Relaxed structures from a DFT study of Mo((CH3)3CN)2(N(CH3)2)2 adsorbed on Mo(110) precovered with 24.0 B per nm²

They can include metastable forms and reference structures, such as a clean host or a free molecule. Learned potentials proposed many of the starting structures, and made any amorphous part.

A slab (B42Mo100), relaxed in rev-vdW-DF2 with the first 50 atoms held:
142
Lattice="13.6343 0 0 -4.5448 12.8545 0 0 0 22.5" pbc="T T F"
Mo 0 0 6
Mo 2.727 0 6
Mo 5.454 0 6
Mo 8.181 0 6
Mo 10.907 0 6
Mo -0.909 2.571 6
Mo 1.818 2.571 6
Mo 4.545 2.571 6
Mo 7.272 2.571 6
Mo 9.998 2.571 6
Mo -1.818 5.142 6
Mo 0.909 5.142 6
Mo 3.636 5.142 6
Mo 6.363 5.142 6
Mo 9.089 5.142 6
Mo -2.727 7.713 6
Mo 0 7.713 6
Mo 2.727 7.713 6
Mo 5.454 7.713 6
Mo 8.181 7.713 6
Mo -3.636 10.284 6
Mo -0.909 10.284 6
Mo 1.818 10.284 6
Mo 4.545 10.284 6
Mo 7.272 10.284 6
Mo 0.909 1.286 8.226
Mo 3.636 1.286 8.226
Mo 6.363 1.286 8.226
Mo 9.089 1.286 8.226
Mo 11.816 1.286 8.226
Mo 0 3.856 8.226
Mo 2.727 3.856 8.226
Mo 5.454 3.856 8.226
Mo 8.181 3.856 8.226
Mo 10.907 3.856 8.226
Mo -0.909 6.427 8.226
Mo 1.818 6.427 8.226
Mo 4.545 6.427 8.226
Mo 7.272 6.427 8.226
Mo 9.999 6.427 8.226
Mo -1.818 8.998 8.226
Mo 0.909 8.998 8.226
Mo 3.636 8.998 8.226
Mo 6.363 8.998 8.226
Mo 9.089 8.998 8.226
Mo -2.727 11.569 8.226
Mo 0 11.569 8.226
Mo 2.727 11.569 8.226
Mo 5.454 11.569 8.226
Mo 8.181 11.569 8.226
Mo 1.774 10.237 10.346
Mo 2.783 0.044 10.43
Mo 8.227 0.018 10.36
Mo 12.686 2.545 10.422
Mo 10.017 2.594 10.407
Mo 0.867 5.088 10.41
Mo 3.656 5.085 10.421
Mo -0.04 7.668 10.425
Mo 2.721 7.673 10.396
Mo -2.705 7.78 10.447
Mo 4.616 10.256 10.436
Mo -0.002 0.002 10.522
Mo 5.449 0.028 10.469
Mo 1.816 2.548 10.495
Mo 4.556 2.566 10.525
Mo 7.254 2.606 10.471
Mo 6.355 5.151 10.467
Mo 9.052 5.2 10.456
Mo 11.784 5.175 10.458
Mo 5.47 7.721 10.489
Mo 8.163 7.741 10.461
Mo -3.609 10.32 10.461
Mo -0.878 10.288 10.484
Mo 7.247 10.315 10.513
Mo 6.371 12.827 10.504
Mo 2.801 11.484 12.297
Mo 1.842 6.249 12.527
Mo 9.075 1.356 12.572
Mo -0.191 3.746 12.6
Mo 8.234 3.837 12.641
Mo 4.435 6.406 12.624
Mo 10.057 6.639 12.603
Mo 0.897 8.793 12.554
Mo 3.537 9.038 12.573
Mo 8.936 9.15 12.607
Mo -2.487 11.738 12.555
Mo 11.779 1.312 12.675
Mo 10.775 4.032 12.693
Mo 6.541 1.128 12.825
Mo 0.959 1.289 12.778
Mo 2.613 3.846 12.791
Mo 5.443 3.869 12.791
Mo 7.221 6.436 12.835
Mo 3.802 1.309 12.874
Mo -0.818 6.381 12.864
Mo 6.245 8.942 12.894
Mo -1.837 9.164 12.924
Mo 0.224 11.46 12.869
Mo 8.3 11.604 12.866
Mo 5.489 11.518 13.056
B 3.717 12.659 14.045
B 10.304 2.281 14.209
B 8.634 7.512 14.201
B 2.502 7.712 14.231
B -3.325 10.441 14.209
B 6.94 2.955 14.256
B 0.553 5.009 14.347
B 5.733 7.209 14.339
B 1.726 10.296 14.262
B 10.042 0.584 14.415
B 11.831 3.01 14.413
B -1.345 4.711 14.435
B 4.118 4.856 14.404
B 11.091 5.787 14.424
B 0.925 6.939 14.432
B -2.154 7.479 14.45
B -0.435 8.05 14.432
B 10.071 8.492 14.37
B 4.676 9.792 14.429
B -1.411 10.838 14.427
B 2.063 12.111 14.411
B -3.698 12.251 14.418
B 6.932 12.585 14.398
B 5.222 0.33 14.536
B 13.06 0.341 14.503
B 2.258 0.491 14.498
B -0.398 2.059 14.47
B 5.426 2.141 14.529
B 2.461 2.222 14.459
B 1.072 3.115 14.456
B 4.01 3.089 14.484
B 7.279 4.656 14.503
B 5.8 5.529 14.509
B 8.69 5.776 14.463
B -0.068 9.768 14.471
B 3.447 10.963 14.486
B 4.266 8.079 14.559
B -0.884 12.484 14.593
B 1.141 8.651 14.906
B 4.421 6.408 15.002
B 9.948 6.851 15.029
B -0.34 3.621 15.127

A slab (B42Mo100), relaxed in rev-vdW-DF2 with the first 50 atoms held:
142
Lattice="13.6343 0 0 -4.5448 12.8545 0 0 0 22.5" pbc="T T F"
Mo 0 0 6
Mo 2.727 0 6
Mo 5.454 0 6
Mo 8.181 0 6
Mo 10.907 0 6
Mo -0.909 2.571 6
Mo 1.818 2.571 6
Mo 4.545 2.571 6
Mo 7.272 2.571 6
Mo 9.998 2.571 6
Mo -1.818 5.142 6
Mo 0.909 5.142 6
Mo 3.636 5.142 6
Mo 6.363 5.142 6
Mo 9.089 5.142 6
Mo -2.727 7.713 6
Mo 0 7.713 6
Mo 2.727 7.713 6
Mo 5.454 7.713 6
Mo 8.181 7.713 6
Mo -3.636 10.284 6
Mo -0.909 10.284 6
Mo 1.818 10.284 6
Mo 4.545 10.284 6
Mo 7.272 10.284 6
Mo 0.909 1.286 8.226
Mo 3.636 1.286 8.226
Mo 6.363 1.286 8.226
Mo 9.089 1.286 8.226
Mo 11.816 1.286 8.226
Mo 0 3.856 8.226
Mo 2.727 3.856 8.226
Mo 5.454 3.856 8.226
Mo 8.181 3.856 8.226
Mo 10.907 3.856 8.226
Mo -0.909 6.427 8.226
Mo 1.818 6.427 8.226
Mo 4.545 6.427 8.226
Mo 7.272 6.427 8.226
Mo 9.999 6.427 8.226
Mo -1.818 8.998 8.226
Mo 0.909 8.998 8.226
Mo 3.636 8.998 8.226
Mo 6.363 8.998 8.226
Mo 9.089 8.998 8.226
Mo -2.727 11.569 8.226
Mo 0 11.569 8.226
Mo 2.727 11.569 8.226
Mo 5.454 11.569 8.226
Mo 8.181 11.569 8.226
Mo 8.237 0.025 10.288
Mo 9.044 5.101 10.325
Mo 2.769 0.101 10.363
Mo 7.207 2.545 10.406
Mo 12.703 2.541 10.419
Mo 10.028 2.557 10.381
Mo 6.362 5.147 10.446
Mo 11.806 5.119 10.375
Mo -2.7 7.791 10.387
Mo 1.769 10.202 10.419
Mo 0.022 0 10.531
Mo 1.805 2.601 10.509
Mo 4.541 2.581 10.499
Mo 0.878 5.14 10.488
Mo 3.641 5.136 10.489
Mo -0.034 7.672 10.505
Mo 2.715 7.684 10.511
Mo 5.466 7.731 10.522
Mo 8.139 7.764 10.461
Mo 4.623 10.21 10.484
Mo -3.618 10.326 10.509
Mo -0.873 10.309 10.494
Mo 6.395 12.798 10.483
Mo 0.883 12.851 10.493
Mo 7.31 10.283 10.59
Mo 2.916 11.587 12.215
Mo 9.962 6.442 12.29
Mo 9.1 1.297 12.503
Mo 8.165 3.68 12.53
Mo -2.35 11.931 12.505
Mo 11.799 1.274 12.626
Mo -0.253 3.793 12.606
Mo 5.431 3.835 12.74
Mo 10.684 3.945 12.673
Mo 7.346 6.255 12.684
Mo 4.609 6.472 12.699
Mo 6.529 1.109 12.787
Mo 0.943 1.37 12.793
Mo 2.642 3.907 12.788
Mo -1.081 6.342 12.762
Mo 1.845 6.332 12.78
Mo 0.749 8.752 12.805
Mo 3.438 8.982 12.843
Mo -1.954 9.236 12.816
Mo 3.798 1.38 12.858
Mo 9.069 8.908 12.906
Mo 8.425 11.552 12.941
Mo 6.398 8.915 12.954
Mo 0.28 11.376 13.037
Mo 5.542 11.483 13.001
B 2.014 10.397 13.896
B 8.995 5.22 14.042
B -3.372 10.661 14.037
B 3.793 12.666 14.037
B 10.921 7.467 14.086
B 10.284 2.191 14.176
B 6.922 2.852 14.215
B 3.595 10.925 14.345
B 2.145 12.089 14.338
B 10.039 0.524 14.39
B 11.736 2.999 14.417
B 7.315 4.487 14.403
B -1.622 4.733 14.449
B 4.246 4.925 14.435
B 0.215 5.103 14.389
B 10.639 5.764 14.4
B 9.26 6.945 14.442
B 7.803 7.828 14.399
B -1.011 7.931 14.38
B 4.889 9.83 14.402
B -1.609 10.857 14.403
B -3.638 12.38 14.366
B 6.969 12.568 14.355
B 5.219 0.315 14.474
B 13.064 0.39 14.471
B 2.289 0.629 14.527
B -0.45 2.107 14.476
B 5.4 2.118 14.519
B 2.441 2.351 14.492
B 0.983 3.201 14.463
B 4.023 3.153 14.516
B 5.951 5.465 14.478
B 0.354 6.85 14.484
B 3.351 7.18 14.544
B 6.236 7.194 14.493
B 4.816 8.141 14.506
B -0.924 12.529 14.504
B -0.523 9.611 14.642
B 1.836 7.754 14.696
B -0.488 3.679 15.109
B 4.777 6.489 15.116
B 0.404 8.384 15.237

A slab (B42Mo100), relaxed in rev-vdW-DF2 with the first 50 atoms held:
142
Lattice="13.6343 0 0 -4.5448 12.8545 0 0 0 22.5" pbc="T T F"
Mo 0 0 6
Mo 2.727 0 6
Mo 5.454 0 6
Mo 8.181 0 6
Mo 10.907 0 6
Mo -0.909 2.571 6
Mo 1.818 2.571 6
Mo 4.545 2.571 6
Mo 7.272 2.571 6
Mo 9.998 2.571 6
Mo -1.818 5.142 6
Mo 0.909 5.142 6
Mo 3.636 5.142 6
Mo 6.363 5.142 6
Mo 9.089 5.142 6
Mo -2.727 7.713 6
Mo 0 7.713 6
Mo 2.727 7.713 6
Mo 5.454 7.713 6
Mo 8.181 7.713 6
Mo -3.636 10.284 6
Mo -0.909 10.284 6
Mo 1.818 10.284 6
Mo 4.545 10.284 6
Mo 7.272 10.284 6
Mo 0.909 1.286 8.226
Mo 3.636 1.286 8.226
Mo 6.363 1.286 8.226
Mo 9.089 1.286 8.226
Mo 11.816 1.286 8.226
Mo 0 3.856 8.226
Mo 2.727 3.856 8.226
Mo 5.454 3.856 8.226
Mo 8.181 3.856 8.226
Mo 10.907 3.856 8.226
Mo -0.909 6.427 8.226
Mo 1.818 6.427 8.226
Mo 4.545 6.427 8.226
Mo 7.272 6.427 8.226
Mo 9.999 6.427 8.226
Mo -1.818 8.998 8.226
Mo 0.909 8.998 8.226
Mo 3.636 8.998 8.226
Mo 6.363 8.998 8.226
Mo 9.089 8.998 8.226
Mo -2.727 11.569 8.226
Mo 0 11.569 8.226
Mo 2.727 11.569 8.226
Mo 5.454 11.569 8.226
Mo 8.181 11.569 8.226
Mo 2.753 0.045 10.345
Mo 9.981 10.256 10.33
Mo 10.021 2.54 10.444
Mo 12.692 2.533 10.418
Mo 7.251 2.567 10.435
Mo 6.351 5.111 10.411
Mo 9.137 5.137 10.373
Mo -2.682 7.718 10.425
Mo 8.179 7.698 10.364
Mo 5.466 7.765 10.407
Mo -0.88 10.217 10.408
Mo 7.225 10.336 10.446
Mo 5.436 0.028 10.451
Mo 8.148 0.012 10.481
Mo 13.578 0.029 10.463
Mo 1.771 2.592 10.487
Mo 4.56 2.605 10.506
Mo -1.799 5.144 10.499
Mo 3.645 5.15 10.507
Mo 2.733 7.706 10.541
Mo 1.805 10.254 10.454
Mo 4.531 10.284 10.491
Mo 6.334 12.85 10.493
Mo 0.926 5.138 10.568
Mo 0.004 7.673 10.556
Mo -2.72 11.54 12.287
Mo 8.275 3.857 12.505
Mo 7.386 6.302 12.483
Mo 8.983 9.053 12.489
Mo 3.566 1.384 12.575
Mo -0.216 3.627 12.582
Mo 4.806 6.587 12.574
Mo 10.061 6.612 12.614
Mo 2.607 11.578 12.594
Mo 11.809 1.182 12.732
Mo 8.918 1.394 12.733
Mo 0.881 8.979 12.696
Mo 6.461 9.029 12.672
Mo -0.121 11.559 12.654
Mo 1.024 1.167 12.811
Mo 5.452 3.87 12.838
Mo 10.803 3.995 12.757
Mo 8.316 11.513 12.832
Mo 5.37 11.638 12.777
Mo -1.928 9.096 12.899
Mo 3.679 9.065 12.907
Mo 6.194 1.206 13.027
Mo 2.713 3.92 12.956
Mo 2.085 6.388 12.999
Mo -0.695 6.399 13.057
B 7.123 2.835 14.083
B -3.567 10.257 14.127
B -1.764 12.678 14.098
B 10.422 2.204 14.192
B 0.693 4.72 14.228
B 8.39 7.386 14.246
B 1.179 3.003 14.307
B 4.126 5.405 14.294
B 8.859 5.466 14.271
B 6.788 10.695 14.259
B -3.572 12.053 14.34
B 3.905 12.581 14.258
B 4.4 0.43 14.356
B 10.133 0.512 14.419
B 11.943 2.902 14.413
B 6.559 7.229 14.356
B 0.766 7.434 14.431
B 9.915 8.381 14.37
B -2.017 10.97 14.439
B 13.215 0.227 14.519
B -0.234 1.929 14.522
B 7.348 4.468 14.454
B -1.26 4.641 14.497
B 5.989 5.479 14.451
B 11.104 5.708 14.484
B 3.67 7.27 14.486
B -2.281 7.421 14.454
B 2.252 8.206 14.537
B 5.177 8.239 14.464
B -0.651 8.253 14.532
B 5.31 9.943 14.48
B -0.446 10.028 14.517
B 2.291 9.995 14.493
B 3.86 10.825 14.501
B 6.99 12.394 14.499
B 1.115 12.372 14.798
B -0.499 11.698 14.916
B 9.838 6.745 15.003
B 0.856 9.036 15.044
B 2.563 11.696 15.007
B -0.226 3.5 15.098
B 5.083 6.68 15.104

A slab (B42Mo100), relaxed in rev-vdW-DF2 with the first 50 atoms held:
142
Lattice="13.6343 0 0 -4.5448 12.8545 0 0 0 22.5" pbc="T T F"
Mo 0 0 6
Mo 2.727 0 6
Mo 5.454 0 6
Mo 8.181 0 6
Mo 10.907 0 6
Mo -0.909 2.571 6
Mo 1.818 2.571 6
Mo 4.545 2.571 6
Mo 7.272 2.571 6
Mo 9.998 2.571 6
Mo -1.818 5.142 6
Mo 0.909 5.142 6
Mo 3.636 5.142 6
Mo 6.363 5.142 6
Mo 9.089 5.142 6
Mo -2.727 7.713 6
Mo 0 7.713 6
Mo 2.727 7.713 6
Mo 5.454 7.713 6
Mo 8.181 7.713 6
Mo -3.636 10.284 6
Mo -0.909 10.284 6
Mo 1.818 10.284 6
Mo 4.545 10.284 6
Mo 7.272 10.284 6
Mo 0.909 1.286 8.226
Mo 3.636 1.286 8.226
Mo 6.363 1.286 8.226
Mo 9.089 1.286 8.226
Mo 11.816 1.286 8.226
Mo 0 3.856 8.226
Mo 2.727 3.856 8.226
Mo 5.454 3.856 8.226
Mo 8.181 3.856 8.226
Mo 10.907 3.856 8.226
Mo -0.909 6.427 8.226
Mo 1.818 6.427 8.226
Mo 4.545 6.427 8.226
Mo 7.272 6.427 8.226
Mo 9.999 6.427 8.226
Mo -1.818 8.998 8.226
Mo 0.909 8.998 8.226
Mo 3.636 8.998 8.226
Mo 6.363 8.998 8.226
Mo 9.089 8.998 8.226
Mo -2.727 11.569 8.226
Mo 0 11.569 8.226
Mo 2.727 11.569 8.226
Mo 5.454 11.569 8.226
Mo 8.181 11.569 8.226
Mo 8.272 0.063 10.31
Mo 2.783 0.043 10.413
Mo 10.969 0 10.415
Mo 7.263 2.62 10.422
Mo 10.015 2.596 10.445
Mo 12.71 2.561 10.4
Mo 0.876 5.093 10.448
Mo 3.634 5.069 10.389
Mo 6.343 5.149 10.436
Mo 9.053 5.2 10.446
Mo -0.062 7.64 10.427
Mo 2.68 7.664 10.442
Mo 8.124 7.727 10.43
Mo 1.783 10.232 10.442
Mo 4.583 10.238 10.43
Mo 1.815 2.544 10.477
Mo 4.551 2.549 10.489
Mo 11.774 5.15 10.463
Mo 5.427 7.726 10.521
Mo -2.733 7.784 10.461
Mo -3.601 10.312 10.52
Mo 7.237 10.308 10.495
Mo -4.496 12.846 10.511
Mo 0.928 12.843 10.478
Mo -0.851 10.26 10.561
Mo 3.056 11.649 12.308
Mo 6.535 1.231 12.633
Mo 9.106 1.386 12.593
Mo 11.853 1.367 12.634
Mo -0.197 3.731 12.619
Mo 8.186 3.872 12.607
Mo 1.85 6.202 12.602
Mo 4.435 6.292 12.557
Mo 10.017 6.632 12.603
Mo 8.742 9.033 12.597
Mo 2.628 3.767 12.732
Mo 5.445 3.813 12.723
Mo 10.709 3.99 12.747
Mo 0.69 8.526 12.738
Mo -2.199 11.776 12.659
Mo 5.751 11.785 12.728
Mo 1.017 1.254 12.776
Mo 7.15 6.469 12.833
Mo 3.25 9.029 12.769
Mo 8.424 11.623 12.829
Mo 3.868 1.246 12.867
Mo -0.943 6.279 12.852
Mo 5.813 8.937 12.974
Mo -1.956 9.177 13.082
Mo 0.645 11.187 13.14
B -3.618 10.411 13.917
B 4.447 10.537 13.93
B 10.355 2.173 14.229
B 6.967 2.952 14.226
B 8.548 7.421 14.218
B 9.941 8.404 14.324
B -3.633 12.24 14.335
B 2.33 12.461 14.283
B 5.374 0.375 14.434
B 11.847 2.95 14.414
B 1.088 3.078 14.421
B 4.103 4.726 14.362
B 0.448 5.008 14.428
B 8.736 5.65 14.384
B 5.575 7.192 14.376
B 3.944 7.678 14.42
B -1.128 10.83 14.444
B 4.058 12.18 14.362
B 7.052 12.61 14.35
B 13.153 0.346 14.46
B 2.337 0.411 14.528
B 10.095 0.47 14.463
B -0.351 2.039 14.454
B 2.487 2.152 14.479
B 5.483 2.153 14.485
B 4.019 3.01 14.454
B -1.426 4.648 14.466
B 7.261 4.643 14.492
B 5.798 5.494 14.489
B 10.921 5.664 14.459
B 0.753 6.738 14.546
B -2.296 7.382 14.491
B 2.22 7.822 14.456
B 2.854 10.807 14.486
B -0.734 12.449 14.482
B -0.67 7.848 14.558
B 1.666 9.586 14.602
B -0.157 9.538 14.661
B 4.367 6.205 15.006
B -0.339 3.585 15.127
B 9.847 6.794 15.065
B 0.797 8.291 15.268

A slab (B42C12H30Mo101N4), relaxed in rev-vdW-DF2 with the first 50 atoms held:
189
Lattice="13.6343 0 0 -4.5448 12.8545 0 0 0 30" pbc="T T F"
Mo 0 0 6
Mo 2.727 0 6
Mo 5.454 0 6
Mo 8.181 0 6
Mo 10.907 0 6
Mo -0.909 2.571 6
Mo 1.818 2.571 6
Mo 4.545 2.571 6
Mo 7.272 2.571 6
Mo 9.998 2.571 6
Mo -1.818 5.142 6
Mo 0.909 5.142 6
Mo 3.636 5.142 6
Mo 6.363 5.142 6
Mo 9.089 5.142 6
Mo -2.727 7.713 6
Mo 0 7.713 6
Mo 2.727 7.713 6
Mo 5.454 7.713 6
Mo 8.181 7.713 6
Mo -3.636 10.284 6
Mo -0.909 10.284 6
Mo 1.818 10.284 6
Mo 4.545 10.284 6
Mo 7.272 10.284 6
Mo 0.909 1.286 8.226
Mo 3.636 1.286 8.226
Mo 6.363 1.286 8.226
Mo 9.089 1.286 8.226
Mo 11.816 1.286 8.226
Mo 0 3.856 8.226
Mo 2.727 3.856 8.226
Mo 5.454 3.856 8.226
Mo 8.181 3.856 8.226
Mo 10.907 3.856 8.226
Mo -0.909 6.427 8.226
Mo 1.818 6.427 8.226
Mo 4.545 6.427 8.226
Mo 7.272 6.427 8.226
Mo 9.999 6.427 8.226
Mo -1.818 8.998 8.226
Mo 0.909 8.998 8.226
Mo 3.636 8.998 8.226
Mo 6.363 8.998 8.226
Mo 9.089 8.998 8.226
Mo -2.727 11.569 8.226
Mo 0 11.569 8.226
Mo 2.727 11.569 8.226
Mo 5.454 11.569 8.226
Mo 8.181 11.569 8.226
Mo 8.232 0.007 10.303
Mo 9.042 5.104 10.332
Mo 2.767 0.101 10.375
Mo 7.212 2.545 10.411
Mo 12.704 2.547 10.418
Mo 10.026 2.555 10.381
Mo 6.364 5.146 10.449
Mo 11.796 5.127 10.367
Mo -2.704 7.789 10.387
Mo 1.771 10.211 10.402
Mo 0.021 0.006 10.541
Mo 5.425 0.002 10.491
Mo 1.814 2.604 10.504
Mo 4.542 2.58 10.505
Mo 0.883 5.136 10.478
Mo 3.643 5.139 10.496
Mo -0.042 7.673 10.466
Mo 2.738 7.676 10.486
Mo 5.475 7.733 10.528
Mo 8.147 7.763 10.466
Mo 4.621 10.205 10.489
Mo -3.619 10.33 10.519
Mo -0.894 10.328 10.477
Mo 6.393 12.795 10.482
Mo 7.312 10.285 10.6
Mo 2.887 11.559 12.243
Mo 9.979 6.447 12.307
Mo 9.092 1.288 12.501
Mo 8.181 3.673 12.543
Mo -2.35 11.93 12.533
Mo 11.802 1.29 12.644
Mo -0.228 3.793 12.57
Mo 0.828 8.864 12.64
Mo 5.439 3.827 12.741
Mo 10.706 3.954 12.661
Mo 7.353 6.251 12.692
Mo 4.598 6.468 12.7
Mo 6.524 1.102 12.791
Mo 0.946 1.388 12.793
Mo 2.627 3.935 12.809
Mo -1.041 6.318 12.765
Mo 1.796 6.391 12.771
Mo -1.907 9.212 12.809
Mo 3.79 1.382 12.875
Mo 9.087 8.912 12.921
Mo 3.436 8.979 12.867
Mo 6.404 8.916 12.964
Mo 0.266 11.391 13.028
Mo 5.537 11.492 12.985
Mo 8.432 11.554 12.96
B 1.989 10.39 13.958
B 3.783 12.664 14.038
B 9.002 5.218 14.05
B 10.939 7.457 14.101
B -3.334 10.652 14.062
B 10.273 2.201 14.171
B 6.918 2.846 14.226
B 10.039 0.531 14.388
B 11.734 2.995 14.396
B 7.317 4.482 14.411
B -1.604 4.701 14.429
B 4.248 4.907 14.406
B 10.657 5.754 14.415
B 7.806 7.821 14.407
B -0.986 7.904 14.366
B 4.896 9.842 14.415
B -1.552 10.82 14.422
B 3.586 10.921 14.372
B 2.133 12.095 14.365
B -3.64 12.394 14.38
B 6.967 12.576 14.351
B 5.211 0.318 14.51
B 13.063 0.412 14.482
B 2.278 0.637 14.545
B -0.456 2.133 14.473
B 5.395 2.111 14.534
B 2.398 2.372 14.508
B 4.011 3.142 14.505
B 0.925 3.254 14.471
B 0.177 5.043 14.527
B 5.945 5.46 14.479
B 9.268 6.943 14.457
B 3.33 7.231 14.541
B 6.229 7.189 14.486
B 4.818 8.152 14.514
B -0.44 9.551 14.541
B -0.931 12.526 14.537
B 0.364 6.744 14.588
B 1.784 7.766 14.595
B 4.747 6.485 15.09
B -0.557 3.659 15.422
B 0.334 8.245 15.481
H 4.119 4.241 16.946
H -1.973 8.093 16.943
H 11.174 2.685 17.049
N -0.635 3.772 16.954
H 10.979 4.456 16.958
N 0.157 8.107 17.014
H -1.237 9.708 17.089
H 1.185 2.716 17.215
Mo 0.197 5.873 17.271
H 2.207 8.508 17.348
H -0.287 1.728 17.413
C 11.584 3.65 17.396
C -1.161 8.66 17.423
H 4.186 6.787 17.527
H 1.126 9.917 17.539
C 0.167 2.713 17.622
N 1.868 5.532 17.628
C 1.234 8.835 17.731
H 3.148 3.143 17.948
C 3.766 4.051 17.966
H 11.532 3.701 18.489
C 2.986 5.254 18.522
C 3.895 6.496 18.547
H -1.267 8.607 18.511
H 4.639 3.861 18.609
H 0.189 2.887 18.707
N -0.67 5.991 18.794
H 1.169 8.645 18.813
H 3.392 7.345 19.03
H 4.807 6.261 19.115
H 10.34 5.533 19.346
H 10.649 7.284 19.328
H 1.858 4.043 19.939
C 2.485 4.945 19.936
C 10.815 6.357 19.894
C -1.314 6.093 20.089
H 1.903 5.786 20.337
H 12.078 3.927 20.372
H -0.851 8.219 20.407
H 3.346 4.77 20.599
C -1.113 4.788 20.887
H 10.321 6.453 20.872
C -0.678 7.249 20.89
H 0.404 7.103 21.002
H -0.047 4.587 21.053
H -1.605 4.887 21.865
H -1.13 7.284 21.892

A slab (B42C12H30Mo101N4), relaxed in rev-vdW-DF2 with the first 50 atoms held:
189
Lattice="13.6343 0 0 -4.5448 12.8545 0 0 0 30" pbc="T T F"
Mo 0 0 6
Mo 2.727 0 6
Mo 5.454 0 6
Mo 8.181 0 6
Mo 10.907 0 6
Mo -0.909 2.571 6
Mo 1.818 2.571 6
Mo 4.545 2.571 6
Mo 7.272 2.571 6
Mo 9.998 2.571 6
Mo -1.818 5.142 6
Mo 0.909 5.142 6
Mo 3.636 5.142 6
Mo 6.363 5.142 6
Mo 9.089 5.142 6
Mo -2.727 7.713 6
Mo 0 7.713 6
Mo 2.727 7.713 6
Mo 5.454 7.713 6
Mo 8.181 7.713 6
Mo -3.636 10.284 6
Mo -0.909 10.284 6
Mo 1.818 10.284 6
Mo 4.545 10.284 6
Mo 7.272 10.284 6
Mo 0.909 1.286 8.226
Mo 3.636 1.286 8.226
Mo 6.363 1.286 8.226
Mo 9.089 1.286 8.226
Mo 11.816 1.286 8.226
Mo 0 3.856 8.226
Mo 2.727 3.856 8.226
Mo 5.454 3.856 8.226
Mo 8.181 3.856 8.226
Mo 10.907 3.856 8.226
Mo -0.909 6.427 8.226
Mo 1.818 6.427 8.226
Mo 4.545 6.427 8.226
Mo 7.272 6.427 8.226
Mo 9.999 6.427 8.226
Mo -1.818 8.998 8.226
Mo 0.909 8.998 8.226
Mo 3.636 8.998 8.226
Mo 6.363 8.998 8.226
Mo 9.089 8.998 8.226
Mo -2.727 11.569 8.226
Mo 0 11.569 8.226
Mo 2.727 11.569 8.226
Mo 5.454 11.569 8.226
Mo 8.181 11.569 8.226
Mo 8.249 0.034 10.308
Mo 9.039 5.101 10.324
Mo 2.778 0.088 10.375
Mo 7.229 2.53 10.418
Mo 10.024 2.552 10.394
Mo 12.72 2.561 10.368
Mo 6.365 5.146 10.446
Mo 11.782 5.128 10.374
Mo -2.712 7.789 10.39
Mo 1.761 10.194 10.418
Mo 0.024 0.001 10.511
Mo 1.83 2.596 10.482
Mo 4.549 2.58 10.498
Mo 0.884 5.146 10.47
Mo 3.649 5.139 10.487
Mo -0.049 7.665 10.5
Mo 2.711 7.685 10.513
Mo 5.465 7.734 10.527
Mo 8.133 7.767 10.468
Mo 4.614 10.211 10.49
Mo -3.63 10.33 10.513
Mo -0.887 10.303 10.501
Mo 0.892 12.849 10.482
Mo 6.383 12.812 10.496
Mo 7.29 10.297 10.596
Mo 2.904 11.583 12.213
Mo 9.957 6.433 12.296
Mo 11.852 1.396 12.537
Mo 8.191 3.669 12.511
Mo -0.186 3.85 12.508
Mo -2.401 11.931 12.515
Mo 9.143 1.271 12.668
Mo 5.436 3.836 12.747
Mo 10.713 3.934 12.674
Mo 7.347 6.266 12.696
Mo 4.606 6.471 12.701
Mo 6.52 1.104 12.78
Mo 0.956 1.414 12.75
Mo 2.651 3.916 12.783
Mo -1.088 6.317 12.776
Mo 1.84 6.338 12.778
Mo 0.705 8.726 12.804
Mo -1.99 9.223 12.828
Mo 3.787 1.381 12.86
Mo 9.036 8.937 12.909
Mo 3.405 8.969 12.86
Mo 8.359 11.621 12.926
Mo 6.372 8.939 12.972
Mo 0.237 11.38 12.971
Mo 5.497 11.46 13.077
B 1.939 10.364 13.863
B 8.992 5.192 14.037
B -3.428 10.69 14.039
B 3.685 12.618 14.041
B 10.91 7.439 14.1
B 6.925 2.828 14.193
B 10.529 1.875 14.346
B 3.514 10.875 14.331
B 2.055 12.047 14.325
B -3.699 12.424 14.349
B 6.837 12.851 14.292
B -0.4 2.174 14.4
B 11.75 2.982 14.449
B 0.952 3.301 14.423
B 7.31 4.468 14.376
B -1.611 4.674 14.432
B 4.246 4.912 14.434
B 0.187 5.042 14.417
B 10.636 5.728 14.396
B 9.241 6.925 14.435
B 7.79 7.829 14.402
B -1.031 7.907 14.39
B 4.839 9.808 14.436
B -1.63 10.856 14.402
B 5.184 0.303 14.466
B 13.024 0.476 14.45
B 2.252 0.643 14.517
B 5.388 2.104 14.513
B 2.404 2.378 14.491
B 4.012 3.143 14.52
B 5.949 5.459 14.469
B 0.34 6.818 14.496
B 3.333 7.158 14.535
B 6.223 7.194 14.498
B 4.793 8.127 14.524
B -0.962 12.522 14.489
B 1.819 7.743 14.683
B -0.563 9.597 14.657
B 9.774 0.399 14.876
B 4.766 6.473 15.117
B 0.385 8.373 15.235
B -0.518 3.631 15.399
H 8.581 10.926 16.214
H 7.41 0.78 16.349
H 8.4 2.265 16.252
N 9.513 0.456 16.411
C 8.316 1.279 16.727
H 5.638 11.333 16.722
Mo 11.398 1.606 16.865
N -0.698 3.429 16.9
H 3.872 11.549 16.868
H 1.048 2.24 17.082
H 11.392 4.885 17.062
C 4.853 12.002 17.09
H -3.244 12.63 17.072
H -0.584 5.515 17.288
C 8.345 10.762 17.272
H 7.315 10.388 17.35
N 12.357 0.284 17.479
H 1.268 3.955 17.526
C -1.26 4.666 17.498
C 0.576 3.095 17.581
H 9.019 9.982 17.658
H 8.233 1.412 17.811
C 8.543 12.05 18.096
C -3.597 12.429 18.093
H 4.95 12.137 18.176
N 10.619 2.361 18.251
H -3.017 11.587 18.499
H 0.382 2.852 18.635
H -1.361 4.55 18.581
H 1.132 0.458 18.72
H 8.435 3.645 19.134
H 9.857 4.694 19.343
C 8.059 11.825 19.536
C 10.263 2.568 19.645
H 6.992 11.559 19.551
H 8.579 1.152 19.688
C 9.346 3.801 19.73
H 8.623 10.995 19.988
H 10.16 0.436 20.114
C 9.531 1.331 20.203
H 8.212 12.722 20.152
H 12.24 1.955 20.34
H 12.034 3.724 20.255
C 11.531 2.78 20.496
H 9.056 3.99 20.774
H 9.31 1.496 21.268
H 11.257 2.809 21.561
